Relaxed crystal structures

TmS2 (P21/c), relaxed in r2SCAN:
{"group": "P2_1/a", "cell": {"a": 7.771, "b": 3.844, "c": 7.776, "beta": 89.82}, "sites": [["Tm", "4e", 0.3702, 0.2904, 0.2751], ["S", "4e", 0.3742, 0.2633, 0.6303], ["S", "4e", 0.388, 0.8375, 0.0041]]}

Tm2TeS2 (P-3m1), relaxed in r2SCAN:
{"group": "P-3m1", "cell": {"a": 4.4, "c": 7.603}, "sites": [["Tm", "2d", "1/3", "2/3", 0.2696], ["S", "2d", "1/3", "2/3", 0.6338], ["Te", "1a", 0, 0, 0]]}

Tm2TeS2 (Immm), relaxed in r2SCAN:
{"group": "Immm", "cell": {"a": 3.729, "b": 3.918, "c": 16.447}, "sites": [["Tm", "4i", 0, 0, 0.1461], ["S", "4i", 0, 0, 0.3144], ["Te", "2b", 0.5, 0, 0]]}

Tm2TeS2 (Immm), relaxed in r2SCAN:
{"group": "Immm", "cell": {"a": 4.115, "b": 5.279, "c": 13.236}, "sites": [["Tm", "4i", 0, 0, 0.1675], ["S", "4j", 0, 0.5, 0.2017], ["Te", "2b", 0.5, 0, 0]]}

Tm2TeS2 (Immm), relaxed in PBEsol:
{"group": "Immm", "cell": {"a": 4.065, "b": 5.245, "c": 13.049}, "sites": [["Tm", "4i", 0, 0, 0.1682], ["S", "4j", 0, 0.5, 0.1998], ["Te", "2b", 0.5, 0, 0]]}

TmCuTeS (P21/c), relaxed in r2SCAN:
{"group": "P2_1/c", "cell": {"a": 6.233, "b": 7.281, "c": 7.467, "beta": 91.59}, "sites": [["Tm", "4e", 0.3666, 0.0206, 0.236], ["Cu", "4e", 0.0771, 0.6567, 0.0322], ["Te", "4e", 0.1215, 0.388, 0.2721], ["S", "4e", 0.5727, 0.2641, -0.001]]}

TmZnAsS (R-3m), relaxed in r2SCAN:
{"group": "R-3m", "cell": {"a": 4.203, "c": 33.384}, "sites": [["Tm", "6c", 0, 0, 0.3916], ["Zn", "6c", 0, 0, 0.1938], ["As", "6c", 0, 0, 0.1165], ["S", "6c", 0, 0, 0.3022]]}

TmScTeS2 (Imm2), relaxed in r2SCAN:
{"group": "Imm2", "cell": {"a": 4.017, "b": 5.186, "c": 12.975}, "sites": [["Tm", "2a", 0, 0, 0.1746], ["Sc", "2a", 0, 0, 0.838], ["S", "2b", 0, 0.5, 0.2118], ["S", "2b", 0, 0.5, 0.8102], ["Te", "2b", 0, 0.5, 0.5008]]}

Pb2Tm2Te3S2 (R-3m), relaxed in r2SCAN:
{"group": "R-3m", "cell": {"a": 4.49, "c": 45.667}, "sites": [["Tm", "6c", 0, 0, 0.3705], ["Pb", "6c", 0, 0, 0.2091], ["Te", "6c", 0, 0, 0.0814], ["Te", "3b", 0, 0, 0.5], ["S", "6c", 0, 0, 0.3108]]}

TmScTeS2 (Pmmn), relaxed in r2SCAN:
{"group": "Pmmn", "origin": 1, "cell": {"a": 4.015, "b": 5.186, "c": 12.969}, "sites": [["Tm", "2a", 0, 0, 0.0878], ["Sc", "2a", 0, 0, 0.4247], ["S", "2b", 0, 0.5, 0.049], ["S", "2b", 0, 0.5, 0.4501], ["Te", "2b", 0, 0.5, 0.739]]}

TmScTeS2 (C2/m), relaxed in r2SCAN:
{"group": "C2/m", "cell": {"a": 6.559, "b": 12.932, "c": 6.558, "beta": 104.48}, "sites": [["Tm", "4g", 0, 0.1652, 0], ["Sc", "4h", 0, 0.3277, 0.5], ["Te", "4i", 0.2721, 0, 0.2521], ["S", "8j", 0.7507, 0.1999, 0.2578]]}

TmScTeS2 (C2/m), relaxed in r2SCAN:
{"group": "C2/m", "cell": {"a": 13.949, "b": 4.021, "c": 10.355, "beta": 111.81}, "sites": [["Tm", "4i", 0.1627, 0, 0.3312], ["Sc", "4i", 0.1742, 0, 0.8375], ["S", "4i", 0.199, 0, 0.0954], ["S", "4i", 0.2015, 0, 0.6048], ["Te", "4i", 0.4897, 0, 0.2469]]}
